Relaxed surfaces of HgZn3Se4 (P-43m)

Miller indices refer to the conventional cell with roughly a = 5.8 Å. A slab's termination, or an adsorbate's site, needn't be the most stable one. Unless it was free, the lattice is the bulk crystal's, which may come from another functional.

A (110) slab (3 Hg, 12 Se and 9 Zn atoms), relaxed in r2SCAN+rVV10 with the first 8 atoms held:
24
Lattice="5.764 0 0 0 8.1515 0 0 0 24.4366" pbc="T T F"
Hg 0 0 11.146
Se 4.247 2.145 11.146
Zn 0 4.076 11.146
Se 4.247 6.006 11.146
Se 1.517 4.076 13.076
Zn 2.882 2.038 13.184
Zn 2.882 6.114 13.184
Se 1.517 0 13.291
Se 4.134 1.91 6.939
Se 4.134 6.242 6.939
Hg 5.366 4.076 7.532
Zn 5.37 0 7.623
Se 1.547 0 9.007
Zn 2.931 2.046 9.043
Zn 2.931 6.106 9.043
Se 1.551 4.076 9.234
Se 4.31 1.966 15.173
Se 4.31 6.186 15.173
Zn 0.026 0 15.281
Hg 0.178 4.076 15.405
Zn 2.516 2 16.762
Zn 2.516 6.152 16.762
Se 1.324 0 17.342
Se 1.625 4.076 17.588

A (210) slab (4 Hg, 16 Se and 12 Zn atoms), relaxed in r2SCAN+rVV10 with the first 14 atoms held:
32
Lattice="5.764 0 0 0 12.8886 0 0 0 25.7397" pbc="T T F"
Zn 2.882 5.155 10.937
Zn 0 11.6 10.937
Se 4.247 0.543 11.547
Se 1.517 7.055 11.683
Hg 0 2.578 12.225
Zn 2.882 9.022 12.225
Se 1.517 10.989 12.768
Se 4.247 4.613 12.904
Zn 2.882 0 13.514
Zn 0 6.444 13.514
Se 4.247 8.276 14.125
Se 1.517 1.899 14.261
Zn 2.882 3.867 14.803
Hg 0 10.311 14.803
Se 3.958 2.135 7.637
Hg 5.682 0.46 8.064
Zn 5.239 3.753 8.922
Se 4.037 5.764 8.868
Se 1.639 11.951 9.063
Zn 2.789 1.161 9.643
Se 1.478 3.231 10.141
Hg 5.317 7.646 10.076
Se 4.141 9.886 10.29
Se 1.303 5.669 15.461
Se 4.218 12.361 15.478
Zn 2.421 7.741 15.6
Zn 5.693 1.394 16.094
Se 4.407 3.378 16.718
Zn 2.355 11.583 16.804
Se 1.41 9.448 16.935
Zn 2.819 1.905 17.378
Se 1.202 0.444 18.024

A (310) slab (6 Hg, 24 Se and 18 Zn atoms), relaxed in r2SCAN+rVV10 with the first 24 atoms held:
48
Lattice="5.764 0 0 0 18.2272 0 0 0 27.8104" pbc="T T F"
Zn 2.882 4.557 11.627
Zn 2.882 13.67 11.627
Se 4.247 18.131 11.579
Se 4.247 9.21 11.675
Se 1.517 15.541 12.442
Hg 0 1.823 12.538
Zn 0 10.936 12.538
Se 1.517 6.332 12.634
Zn 2.882 8.202 13.45
Se 4.247 12.663 13.402
Zn 2.882 17.316 13.45
Se 4.247 3.741 13.498
Se 1.517 10.073 14.265
Zn 0 5.468 14.361
Hg 0 14.582 14.361
Se 1.517 0.863 14.457
Se 4.247 7.195 15.224
Zn 2.882 2.734 15.272
Zn 2.882 11.848 15.272
Se 4.247 16.5 15.32
Se 1.517 4.605 16.088
Zn 0 0 16.184
Hg 0 9.114 16.184
Se 1.517 13.622 16.28
Se 3.93 1.98 7.915
Hg 5.651 0.271 8.104
Se 1.609 16.993 8.921
Zn 5.221 3.404 9.414
Se 4.01 5.398 9.616
Se 4.057 14.782 9.712
Zn 2.768 0.767 9.796
Hg 0.01 13.069 9.953
Se 1.469 2.754 10.551
Zn 5.716 16.34 10.705
Se 1.727 11.592 10.816
Hg 5.357 7.02 11.058
Zn 2.483 6.632 16.703
Se 4.495 1.973 17.025
Zn 2.845 15.547 17.105
Se 4.222 11.068 17.153
Zn 2.884 0.506 17.608
Zn 5.684 12.89 18.015
Se 1.277 17.201 18.06
Se 1.395 8.047 18.25
Zn 2.353 10.173 18.385
Se 4.407 14.789 18.906
Zn 2.808 13.254 19.358
Se 1.193 11.734 19.834

A (310) slab (9 Hg, 36 Se and 27 Zn atoms), relaxed in r2SCAN+rVV10 with the first 24 atoms held:
72
Lattice="5.764 0 0 0 18.2272 0 0 0 33.2786" pbc="T T F"
Se 1.517 10.073 14.265
Zn 0 5.468 14.361
Hg 0 14.582 14.361
Se 1.517 0.863 14.457
Se 4.247 7.195 15.224
Zn 2.882 2.734 15.272
Zn 2.882 11.848 15.272
Se 4.247 16.5 15.32
Se 1.517 4.605 16.088
Zn 0 0 16.184
Hg 0 9.114 16.184
Se 1.517 13.622 16.28
Se 4.247 1.727 17.047
Zn 2.882 6.38 17.095
Se 4.247 11.032 17.143
Zn 2.882 15.493 17.095
Se 1.517 17.364 17.91
Hg 0 3.645 18.006
Zn 0 12.759 18.006
Se 1.517 8.154 18.102
Zn 2.882 0.911 18.918
Zn 2.882 10.025 18.918
Se 4.247 14.486 18.87
Se 4.247 5.564 18.966
Se 3.882 2.029 7.942
Hg 5.6 0.313 8.127
Se 1.565 17.033 8.926
Zn 5.187 3.443 9.432
Se 4.027 5.47 9.623
Se 4.032 14.794 9.722
Zn 2.713 0.807 9.812
Hg 5.756 13.088 9.939
Se 1.407 2.776 10.6
Se 1.724 11.585 10.735
Zn 5.688 16.353 10.718
Hg 5.356 7.099 11.116
Zn 2.818 4.618 11.554
Se 4.19 9.324 11.552
Zn 2.879 13.612 11.62
Se 4.202 18.148 11.573
Se 1.497 15.523 12.432
Zn 0.064 10.858 12.474
Hg 5.702 1.826 12.625
Se 1.541 6.381 12.655
Zn 2.995 8.32 13.406
Se 4.285 12.638 13.395
Zn 2.863 17.288 13.449
Se 4.189 3.779 13.465
Se 1.44 11.822 19.783
Hg 5.751 16.426 19.835
Se 1.567 2.713 19.938
Zn 0.109 7.15 19.876
Se 4.307 8.98 20.632
Zn 2.85 13.602 20.65
Se 4.235 0.121 20.782
Zn 2.922 4.664 20.816
Zn 0.007 1.874 21.653
Se 1.535 15.391 21.726
Se 1.343 6.27 21.764
Hg 0.083 10.723 21.859
Zn 2.536 8.284 22.079
Se 4.249 12.798 22.517
Zn 2.842 17.34 22.547
Se 4.487 3.794 22.557
Zn 2.865 2.295 23.038
Zn 5.669 14.625 23.417
Se 1.266 0.757 23.508
Se 1.589 9.725 23.757
Zn 2.425 11.924 23.811
Se 4.406 16.526 24.33
Zn 2.79 15 24.754
Se 1.197 13.452 25.228

A (100) slab (3 Hg, 12 Se and 9 Zn atoms), relaxed in r2SCAN+rVV10:
24
Lattice="5.764 0 0 0 5.764 0 0 0 31.4319" pbc="T T F"
Zn 2.882 0 8.307
Se 4.346 1.712 8.367
Se 1.418 4.052 8.367
Hg 0 0 9.857
Zn 2.882 2.882 9.992
Se 1.502 1.486 11.468
Se 4.262 4.278 11.468
Zn 2.882 0 12.847
Zn 0 2.882 12.822
Se 4.249 1.524 14.199
Se 1.515 4.24 14.199
Hg 0 0 15.716
Zn 2.882 2.882 15.716
Se 1.524 1.515 17.233
Se 4.24 4.249 17.233
Zn 2.882 0 18.61
Zn 0 2.882 18.585
Se 4.278 1.502 19.964
Se 1.486 4.262 19.964
Zn 2.882 2.882 21.44
Hg 0 0 21.575
Se 1.712 1.418 23.065
Zn 0 2.882 23.125
Se 4.052 4.346 23.065
